Relaxed structures from a DFT study of Cu on Al's site at the antiphase boundary on (110) in IrAl (Pm-3m)

They can include metastable forms and reference structures, such as a clean host or a free molecule. Learned potentials proposed many of the starting structures, and made any amorphous part.

A guest at one site (Al65CuIr66), relaxed in r2SCAN:
132
Lattice="0 8.4674 0 -8.9811 0 0 -1.4968 0.7234 23.4705" pbc="T T T"
Ir -8.978 1.731 0.926
Ir -5.984 1.732 0.926
Ir -2.99 1.731 0.926
Al -7.481 3.848 0.935
Al -4.487 3.848 0.935
Al -1.493 3.848 0.935
Ir -8.978 5.966 0.926
Ir -5.984 5.966 0.927
Ir -2.99 5.966 0.926
Al -7.481 8.081 0.936
Al -4.487 8.082 0.936
Al -1.493 8.081 0.936
Ir -8.978 3.849 3.032
Ir -5.984 3.85 3.033
Ir -2.991 3.85 3.033
Ir -8.978 8.082 3.034
Ir -5.984 8.083 3.035
Ir -2.991 8.083 3.035
Al -7.48 1.731 3.057
Al -4.488 1.731 3.057
Al -1.494 1.731 3.057
Al -7.481 5.965 3.058
Al -4.488 5.966 3.059
Al -1.494 5.965 3.058
Ir -8.978 1.728 5.137
Ir -5.983 1.728 5.142
Ir -2.993 1.728 5.142
Ir -8.978 5.96 5.14
Ir -5.985 5.963 5.143
Ir -2.991 5.963 5.143
Al -7.48 3.844 5.179
Al -4.488 3.844 5.181
Al -1.496 3.844 5.179
Al -7.481 8.077 5.184
Al -4.488 8.077 5.191
Al -1.495 8.077 5.184
Ir -8.978 3.836 7.233
Ir -5.984 3.831 7.243
Ir -2.992 3.831 7.243
Ir -8.978 8.062 7.241
Al -7.476 1.717 7.305
Al -4.487 1.717 7.327
Al -1.5 1.717 7.305
Al -7.482 5.955 7.32
Al -4.487 5.955 7.319
Al -1.493 5.955 7.32
Ir -5.987 8.066 7.252
Ir -2.989 8.066 7.252
Ir -8.979 1.644 9.307
Ir -5.998 1.597 9.371
Ir -2.977 1.599 9.372
Al -7.478 3.764 9.447
Al -1.498 3.766 9.447
Ir -8.978 5.837 9.367
Ir -5.984 5.836 9.363
Ir -2.991 5.837 9.363
Al -4.488 3.757 9.451
Al -7.513 8.006 9.495
Al -4.488 7.996 9.459
Al -1.464 8.007 9.493
Cu -8.976 0.472 11.607
Al -6.012 0.455 11.666
Al -2.96 0.456 11.667
Ir -7.482 2.619 11.719
Ir -4.487 2.612 11.73
Ir -1.493 2.623 11.717
Al -8.976 4.692 11.657
Al -5.996 4.69 11.658
Al -2.977 4.692 11.658
Ir -7.461 6.822 11.746
Ir -4.486 6.846 11.733
Ir -1.51 6.825 11.746
Al -8.978 2.441 13.757
Al -5.994 2.473 13.776
Al -2.979 2.472 13.776
Al -8.976 6.723 13.774
Al -5.981 6.703 13.789
Al -2.992 6.703 13.788
Ir -7.486 4.59 13.867
Ir -4.486 4.593 13.855
Ir -1.487 4.591 13.866
Ir -7.472 8.817 13.873
Ir -4.486 8.833 13.853
Ir -1.499 8.816 13.871
Al -8.977 4.573 15.921
Al -5.983 4.574 15.92
Al -2.989 4.574 15.92
Al -8.977 8.808 15.918
Al -5.989 8.81 15.912
Al -2.983 8.809 15.911
Ir -7.482 2.459 15.962
Ir -4.486 2.458 15.955
Ir -1.49 2.459 15.961
Ir -7.481 6.683 15.968
Ir -4.486 6.693 15.959
Ir -1.49 6.683 15.968
Al -8.977 2.451 18.043
Al -5.983 2.451 18.039
Al -2.989 2.451 18.039
Al -8.977 6.685 18.045
Al -5.984 6.686 18.043
Al -2.989 6.685 18.043
Ir -7.479 4.566 18.073
Ir -4.486 4.568 18.068
Ir -1.493 4.565 18.073
Ir -7.48 8.801 18.069
Ir -4.486 8.801 18.064
Ir -1.493 8.801 18.068
Ir -7.48 2.449 20.177
Ir -1.493 2.449 20.177
Ir -4.487 2.45 20.175
Al -8.977 4.567 20.166
Al -5.983 4.567 20.165
Al -2.99 4.567 20.165
Ir -7.48 6.685 20.178
Ir -4.487 6.684 20.176
Ir -1.493 6.685 20.178
Al -8.977 8.802 20.165
Al -5.983 8.802 20.164
Al -2.99 8.802 20.164
Al -8.978 2.452 22.285
Al -5.984 2.452 22.285
Al -2.99 2.452 22.285
Ir -7.48 4.57 22.287
Ir -4.487 4.569 22.286
Ir -1.493 4.569 22.287
Al -8.978 6.687 22.286
Al -5.984 6.687 22.286
Al -2.99 6.687 22.286
Ir -7.48 8.803 22.287
Ir -4.487 8.803 22.286
Ir -1.493 8.803 22.287

A guest at one site (Al65CuIr66), relaxed in r2SCAN:
132
Lattice="0 8.4674 0 -8.9811 0 0 -1.4968 0.7234 23.4705" pbc="T T T"
Ir -8.978 1.734 0.927
Ir -5.984 1.733 0.927
Ir -2.99 1.733 0.926
Al -7.481 3.849 0.935
Al -4.487 3.849 0.934
Al -1.493 3.849 0.934
Ir -8.978 5.967 0.927
Ir -5.984 5.967 0.927
Ir -2.99 5.967 0.927
Al -7.481 8.083 0.935
Al -4.487 8.083 0.935
Al -1.493 8.083 0.935
Ir -8.978 3.848 3.034
Ir -5.984 3.848 3.035
Ir -2.991 3.848 3.035
Ir -8.978 8.082 3.034
Ir -5.984 8.082 3.035
Ir -2.991 8.082 3.035
Al -7.48 1.73 3.058
Al -4.487 1.73 3.058
Al -1.494 1.73 3.058
Al -7.481 5.964 3.058
Al -4.487 5.964 3.058
Al -1.493 5.964 3.058
Ir -8.978 1.724 5.141
Ir -5.983 1.724 5.143
Ir -2.992 1.724 5.143
Ir -8.978 5.959 5.142
Ir -5.984 5.959 5.143
Ir -2.99 5.959 5.143
Al -7.481 3.84 5.182
Al -4.487 3.839 5.182
Al -1.494 3.84 5.182
Al -7.48 8.074 5.182
Al -4.487 8.074 5.184
Al -1.494 8.074 5.183
Ir -8.978 3.823 7.244
Ir -5.984 3.821 7.245
Ir -2.991 3.821 7.245
Ir -8.978 8.058 7.245
Ir -5.984 8.059 7.248
Ir -2.991 8.06 7.248
Al -7.483 1.711 7.315
Al -4.487 1.71 7.332
Al -1.492 1.711 7.315
Al -7.481 5.944 7.319
Al -4.487 5.945 7.315
Al -1.494 5.944 7.319
Ir -8.978 1.586 9.369
Ir -6.005 1.591 9.376
Ir -2.969 1.592 9.378
Ir -8.978 5.819 9.367
Ir -5.98 5.822 9.363
Ir -2.995 5.823 9.363
Al -7.481 3.749 9.452
Al -4.487 3.741 9.453
Al -1.495 3.751 9.45
Al -7.487 7.976 9.456
Al -4.488 7.987 9.452
Al -1.489 7.977 9.455
Al -8.976 0.468 11.687
Al -5.991 0.453 11.663
Al -2.981 0.453 11.663
Ir -7.48 2.614 11.721
Ir -4.486 2.605 11.746
Ir -1.494 2.615 11.716
Al -8.976 4.683 11.668
Al -5.979 4.686 11.654
Al -2.993 4.688 11.654
Ir -7.481 6.838 11.723
Ir -4.488 6.843 11.734
Ir -1.49 6.838 11.722
Cu -8.979 2.475 13.796
Al -6.008 2.478 13.786
Al -2.964 2.479 13.785
Ir -7.472 4.611 13.844
Ir -1.501 4.612 13.843
Al -8.977 6.713 13.786
Al -5.995 6.712 13.787
Al -2.979 6.712 13.786
Ir -4.487 4.601 13.853
Ir -7.467 8.814 13.857
Ir -4.486 8.837 13.855
Ir -1.505 8.814 13.857
Al -8.977 4.562 15.895
Al -5.989 4.584 15.916
Al -2.985 4.584 15.916
Al -8.977 8.835 15.902
Al -5.985 8.814 15.92
Al -2.989 8.814 15.919
Ir -7.469 2.463 15.966
Ir -4.487 2.467 15.952
Ir -1.504 2.462 15.966
Ir -7.485 6.696 15.968
Ir -4.487 6.698 15.957
Ir -1.488 6.696 15.968
Al -8.977 2.459 18.035
Al -5.989 2.459 18.032
Al -2.984 2.459 18.032
Al -8.977 6.692 18.042
Al -5.984 6.692 18.041
Al -2.99 6.692 18.041
Ir -7.483 4.578 18.072
Ir -4.487 4.574 18.066
Ir -1.491 4.578 18.071
Ir -7.482 8.803 18.073
Ir -4.487 8.808 18.067
Ir -1.491 8.803 18.072
Ir -7.48 2.456 20.176
Ir -4.487 2.456 20.172
Ir -1.493 2.456 20.176
Al -8.978 4.573 20.164
Al -5.984 4.572 20.161
Al -2.989 4.572 20.161
Ir -7.48 6.689 20.181
Ir -4.487 6.689 20.176
Ir -1.493 6.689 20.181
Al -8.978 8.807 20.164
Al -5.984 8.808 20.162
Al -2.989 8.808 20.162
Al -8.978 2.456 22.284
Al -5.983 2.456 22.282
Al -2.991 2.456 22.282
Ir -7.48 4.572 22.288
Ir -4.487 4.573 22.286
Ir -1.493 4.572 22.287
Al -8.978 6.69 22.286
Al -5.984 6.69 22.285
Al -2.99 6.69 22.285
Ir -7.48 8.808 22.288
Ir -4.487 8.807 22.286
Ir -1.494 8.808 22.288

A guest at one site (Al65CuIr66), relaxed in r2SCAN:
132
Lattice="0 8.4674 0 -8.9811 0 0 -1.4968 0.7234 23.4705" pbc="T T T"
Ir -8.978 1.732 0.928
Ir -5.983 1.732 0.928
Ir -2.99 1.732 0.926
Al -7.481 3.849 0.935
Al -4.487 3.849 0.933
Al -1.493 3.849 0.934
Ir -8.978 5.967 0.928
Ir -5.984 5.967 0.928
Ir -2.99 5.967 0.926
Al -7.481 8.083 0.933
Al -4.486 8.083 0.932
Al -1.494 8.083 0.932
Ir -8.978 3.847 3.035
Ir -5.984 3.847 3.035
Ir -2.99 3.847 3.034
Ir -8.978 8.081 3.034
Ir -5.984 8.081 3.035
Ir -2.99 8.08 3.034
Al -7.481 1.729 3.057
Al -4.487 1.729 3.056
Al -1.494 1.729 3.056
Al -7.481 5.963 3.056
Al -4.487 5.963 3.056
Al -1.494 5.963 3.056
Ir -8.978 1.722 5.142
Ir -5.984 1.722 5.142
Ir -2.991 1.722 5.142
Ir -8.978 5.956 5.141
Ir -5.984 5.956 5.142
Ir -2.991 5.956 5.142
Al -7.481 3.837 5.181
Al -4.487 3.837 5.181
Al -1.494 3.837 5.181
Al -7.481 8.072 5.181
Al -4.488 8.071 5.181
Al -1.494 8.072 5.181
Ir -8.978 3.82 7.243
Ir -5.984 3.82 7.244
Ir -2.991 3.82 7.244
Ir -8.978 8.055 7.244
Ir -5.984 8.054 7.245
Ir -2.991 8.055 7.245
Al -7.481 1.708 7.319
Al -4.487 1.707 7.32
Al -1.494 1.708 7.319
Al -7.481 5.942 7.316
Al -4.487 5.942 7.317
Al -1.494 5.942 7.317
Ir -8.978 1.585 9.369
Ir -5.984 1.585 9.37
Ir -2.99 1.585 9.37
Ir -8.977 5.82 9.363
Ir -5.984 5.819 9.365
Ir -2.991 5.82 9.365
Al -7.483 3.744 9.451
Al -4.488 3.743 9.451
Al -1.493 3.745 9.45
Al -7.481 7.977 9.454
Al -4.488 7.978 9.458
Al -1.495 7.977 9.454
Al -8.976 0.446 11.661
Al -5.992 0.448 11.673
Al -2.98 0.448 11.673
Ir -7.484 2.606 11.73
Ir -4.486 2.603 11.734
Ir -1.489 2.607 11.728
Al -8.976 4.684 11.659
Al -5.983 4.682 11.659
Al -2.989 4.683 11.659
Ir -7.483 6.83 11.73
Ir -4.486 6.837 11.736
Ir -1.489 6.83 11.729
Al -8.977 2.469 13.807
Al -5.985 2.486 13.789
Al -2.988 2.486 13.789
Ir -7.483 4.607 13.84
Ir -1.489 4.607 13.839
Al -8.977 6.741 13.809
Al -5.988 6.72 13.79
Al -2.985 6.72 13.79
Ir -7.472 8.846 13.838
Ir -1.501 8.846 13.835
Ir -4.486 4.606 13.854
Ir -4.486 8.839 13.861
Al -8.977 4.587 15.919
Al -5.995 4.586 15.921
Al -2.978 4.586 15.921
Cu -8.978 8.817 15.946
Al -6.014 8.821 15.923
Al -2.958 8.821 15.923
Ir -7.469 2.487 15.951
Ir -4.487 2.467 15.956
Ir -1.504 2.488 15.95
Ir -7.468 6.683 15.954
Ir -4.486 6.705 15.956
Ir -1.504 6.682 15.954
Al -8.977 2.436 18.016
Al -5.988 2.461 18.038
Al -2.985 2.461 18.038
Al -8.977 6.717 18.019
Al -5.986 6.693 18.039
Al -2.987 6.693 18.039
Ir -7.486 4.576 18.079
Ir -4.487 4.576 18.068
Ir -1.488 4.576 18.079
Ir -7.466 8.808 18.089
Ir -4.487 8.811 18.06
Ir -1.507 8.808 18.089
Ir -7.483 2.462 20.182
Ir -4.487 2.457 20.176
Ir -1.491 2.462 20.182
Al -8.977 4.574 20.162
Al -5.984 4.574 20.162
Al -2.99 4.574 20.162
Ir -7.482 6.686 20.183
Ir -4.487 6.691 20.176
Ir -1.491 6.686 20.183
Al -8.978 8.808 20.16
Al -5.988 8.808 20.154
Al -2.986 8.808 20.154
Al -8.978 2.456 22.283
Al -5.984 2.456 22.281
Al -2.99 2.456 22.281
Ir -7.48 4.573 22.293
Ir -4.487 4.573 22.288
Ir -1.493 4.573 22.293
Al -8.978 6.69 22.284
Al -5.984 6.691 22.281
Al -2.99 6.691 22.281
Ir -7.48 8.807 22.289
Ir -4.487 8.807 22.283
Ir -1.493 8.807 22.288

A guest at one site (Al65CuIr66), relaxed in r2SCAN:
132
Lattice="0 8.4674 0 -8.9811 0 0 -1.4968 0.7234 23.4705" pbc="T T T"
Ir -8.975 1.738 0.933
Ir -5.986 1.738 0.934
Ir -2.99 1.734 0.926
Al -7.481 3.849 0.931
Al -4.488 3.85 0.93
Al -1.493 3.85 0.93
Ir -8.975 5.962 0.933
Ir -5.986 5.962 0.934
Ir -2.99 5.967 0.926
Al -7.481 8.083 0.928
Al -4.491 8.083 0.92
Al -1.489 8.083 0.92
Ir -8.978 3.848 3.04
Ir -5.984 3.847 3.04
Ir -2.99 3.847 3.035
Ir -8.978 8.081 3.036
Ir -5.984 8.081 3.036
Ir -2.991 8.081 3.03
Al -7.481 1.729 3.054
Al -4.488 1.729 3.051
Al -1.493 1.729 3.051
Al -7.481 5.963 3.054
Al -4.488 5.964 3.051
Al -1.493 5.964 3.051
Ir -8.979 1.722 5.144
Ir -5.984 1.722 5.144
Ir -2.991 1.722 5.141
Ir -8.979 5.957 5.143
Ir -5.984 5.956 5.143
Ir -2.991 5.956 5.141
Al -7.481 3.838 5.179
Al -4.488 3.838 5.178
Al -1.494 3.838 5.178
Al -7.482 8.072 5.177
Al -4.487 8.072 5.176
Al -1.495 8.072 5.176
Ir -8.978 3.82 7.245
Ir -5.984 3.82 7.244
Ir -2.991 3.82 7.243
Ir -8.979 8.054 7.244
Ir -5.985 8.054 7.244
Ir -2.991 8.054 7.243
Al -7.481 1.707 7.315
Al -4.487 1.707 7.314
Al -1.494 1.707 7.315
Al -7.481 5.942 7.315
Al -4.487 5.942 7.314
Al -1.494 5.942 7.315
Ir -8.978 1.587 9.366
Ir -5.984 1.586 9.366
Ir -2.991 1.586 9.366
Al -7.482 3.742 9.449
Al -4.488 3.742 9.45
Al -1.495 3.743 9.449
Ir -8.978 5.82 9.367
Ir -5.984 5.82 9.366
Ir -2.991 5.82 9.365
Al -7.482 7.976 9.449
Al -4.488 7.976 9.45
Al -1.494 7.977 9.449
Al -8.976 0.449 11.658
Al -5.982 0.448 11.659
Al -2.99 0.449 11.659
Ir -7.479 2.602 11.734
Ir -4.486 2.603 11.738
Ir -1.494 2.603 11.735
Al -8.976 4.682 11.656
Al -5.983 4.683 11.657
Al -2.989 4.683 11.657
Ir -7.48 6.837 11.735
Ir -4.486 6.837 11.739
Ir -1.493 6.838 11.735
Al -8.977 2.483 13.789
Al -5.984 2.482 13.793
Al -2.989 2.482 13.793
Al -8.977 6.717 13.789
Al -5.984 6.718 13.793
Al -2.989 6.718 13.793
Ir -7.48 4.604 13.852
Ir -4.486 4.604 13.857
Ir -1.492 4.604 13.852
Ir -7.479 8.838 13.856
Ir -4.486 8.838 13.863
Ir -1.493 8.838 13.856
Al -8.977 4.587 15.926
Al -5.984 4.587 15.926
Al -2.989 4.587 15.926
Al -8.976 8.82 15.929
Al -5.989 8.82 15.938
Al -2.984 8.82 15.938
Ir -7.483 2.473 15.952
Ir -4.486 2.469 15.959
Ir -1.49 2.473 15.951
Ir -7.482 6.698 15.951
Ir -4.486 6.702 15.959
Ir -1.49 6.698 15.951
Ir -7.468 8.81 18.043
Ir -1.506 8.81 18.041
Al -8.977 2.436 18.072
Al -5.987 2.46 18.051
Al -2.986 2.46 18.05
Ir -7.485 4.577 18.052
Ir -4.487 4.577 18.065
Ir -1.488 4.577 18.052
Al -8.977 6.72 18.071
Al -5.987 6.695 18.05
Al -2.986 6.695 18.05
Ir -4.486 8.81 18.075
Ir -7.467 2.482 20.175
Ir -4.487 2.454 20.175
Ir -1.507 2.482 20.174
Al -8.977 4.574 20.166
Al -5.993 4.575 20.166
Al -2.98 4.575 20.166
Ir -7.467 6.666 20.174
Ir -4.487 6.694 20.175
Ir -1.506 6.666 20.174
Cu -8.977 8.808 20.173
Al -6.02 8.808 20.167
Al -2.953 8.808 20.166
Al -8.978 2.431 22.257
Al -5.988 2.456 22.279
Al -2.986 2.456 22.279
Ir -7.486 4.574 22.301
Ir -4.487 4.574 22.288
Ir -1.488 4.574 22.3
Al -8.977 6.716 22.257
Al -5.988 6.691 22.279
Al -2.986 6.691 22.279
Ir -7.466 8.808 22.313
Ir -4.487 8.808 22.279
Ir -1.507 8.808 22.311

A guest at one site (Al65CuIr66), relaxed in r2SCAN:
132
Lattice="0 8.4674 0 -8.9811 0 0 -1.4968 0.7234 23.4705" pbc="T T T"
Ir -2.99 1.734 0.918
Al -7.481 3.824 0.907
Al -4.491 3.849 0.929
Al -1.49 3.849 0.929
Ir -8.973 5.967 0.941
Ir -5.989 5.967 0.941
Ir -2.99 5.967 0.928
Al -7.481 8.109 0.907
Al -4.491 8.084 0.929
Al -1.489 8.084 0.929
Ir -8.991 1.734 0.951
Ir -5.97 1.734 0.952
Al -7.481 1.729 3.05
Al -4.492 1.729 3.041
Al -1.489 1.729 3.041
Ir -2.991 3.848 3.034
Ir -8.976 3.853 3.041
Ir -5.986 3.852 3.042
Ir -8.975 8.077 3.041
Ir -5.987 8.077 3.041
Ir -2.991 8.081 3.034
Al -7.481 5.963 3.052
Al -4.488 5.963 3.052
Al -1.493 5.963 3.052
Ir -8.979 1.722 5.144
Ir -5.985 1.722 5.144
Ir -2.991 1.722 5.137
Ir -8.978 5.956 5.148
Ir -5.985 5.956 5.148
Ir -2.991 5.956 5.143
Al -7.482 3.838 5.177
Al -4.488 3.837 5.174
Al -1.493 3.837 5.174
Al -7.482 8.072 5.176
Al -4.488 8.072 5.173
Al -1.493 8.072 5.173
Ir -8.979 3.82 7.245
Ir -5.984 3.819 7.245
Ir -2.991 3.82 7.242
Ir -8.979 8.054 7.245
Ir -5.984 8.054 7.245
Ir -2.991 8.054 7.242
Al -7.482 1.707 7.312
Al -4.487 1.707 7.311
Al -1.494 1.707 7.311
Al -7.482 5.941 7.314
Al -4.488 5.941 7.312
Al -1.493 5.941 7.313
Ir -8.978 1.587 9.366
Ir -5.984 1.586 9.365
Ir -2.991 1.587 9.364
Al -7.482 3.742 9.447
Al -4.488 3.741 9.447
Al -1.495 3.742 9.447
Ir -8.978 5.821 9.367
Ir -5.984 5.82 9.366
Ir -2.991 5.82 9.365
Al -7.482 7.976 9.447
Al -4.488 7.976 9.447
Al -1.495 7.976 9.446
Al -8.976 0.449 11.655
Al -5.982 0.449 11.655
Al -2.989 0.449 11.655
Ir -7.48 2.604 11.736
Ir -4.486 2.604 11.737
Ir -1.493 2.604 11.736
Al -8.976 4.682 11.655
Al -5.982 4.682 11.655
Al -2.989 4.682 11.655
Ir -7.48 6.837 11.735
Ir -4.486 6.838 11.737
Ir -1.493 6.838 11.736
Al -8.977 2.483 13.789
Al -5.983 2.483 13.791
Al -2.99 2.483 13.791
Al -8.977 6.717 13.787
Al -5.984 6.717 13.789
Al -2.989 6.717 13.789
Ir -7.479 4.604 13.857
Ir -4.486 4.604 13.859
Ir -1.493 4.604 13.857
Ir -7.479 8.838 13.856
Ir -4.486 8.838 13.859
Ir -1.493 8.839 13.856
Al -8.977 4.586 15.925
Al -5.984 4.586 15.928
Al -2.989 4.586 15.928
Al -8.976 8.82 15.925
Al -5.984 8.821 15.928
Al -2.989 8.821 15.928
Ir -7.479 2.468 15.958
Ir -4.486 2.468 15.964
Ir -1.492 2.468 15.958
Ir -7.48 6.702 15.954
Ir -4.486 6.702 15.959
Ir -1.492 6.702 15.954
Al -8.977 6.695 18.05
Al -5.984 6.695 18.05
Al -2.989 6.695 18.05
Al -8.977 2.461 18.052
Al -5.988 2.461 18.061
Al -2.985 2.461 18.06
Ir -7.483 4.581 18.061
Ir -4.486 4.577 18.068
Ir -1.49 4.581 18.06
Ir -7.482 8.805 18.06
Ir -4.486 8.81 18.067
Ir -1.491 8.806 18.06
Ir -1.507 2.456 20.149
Ir -7.467 2.456 20.151
Ir -4.487 2.457 20.183
Al -8.977 4.549 20.195
Al -5.988 4.574 20.173
Al -2.986 4.574 20.173
Ir -7.486 6.691 20.161
Ir -4.487 6.691 20.174
Ir -1.488 6.691 20.161
Al -8.977 8.834 20.194
Al -5.987 8.809 20.173
Al -2.986 8.809 20.173
Cu -8.977 2.457 22.286
Al -6.021 2.457 22.286
Al -2.953 2.457 22.286
Ir -7.467 4.599 22.287
Ir -4.487 4.571 22.286
Ir -1.507 4.599 22.286
Al -8.977 6.691 22.286
Al -5.993 6.691 22.286
Al -2.981 6.691 22.286
Ir -7.467 8.782 22.286
Ir -4.487 8.81 22.286
Ir -1.507 8.782 22.285
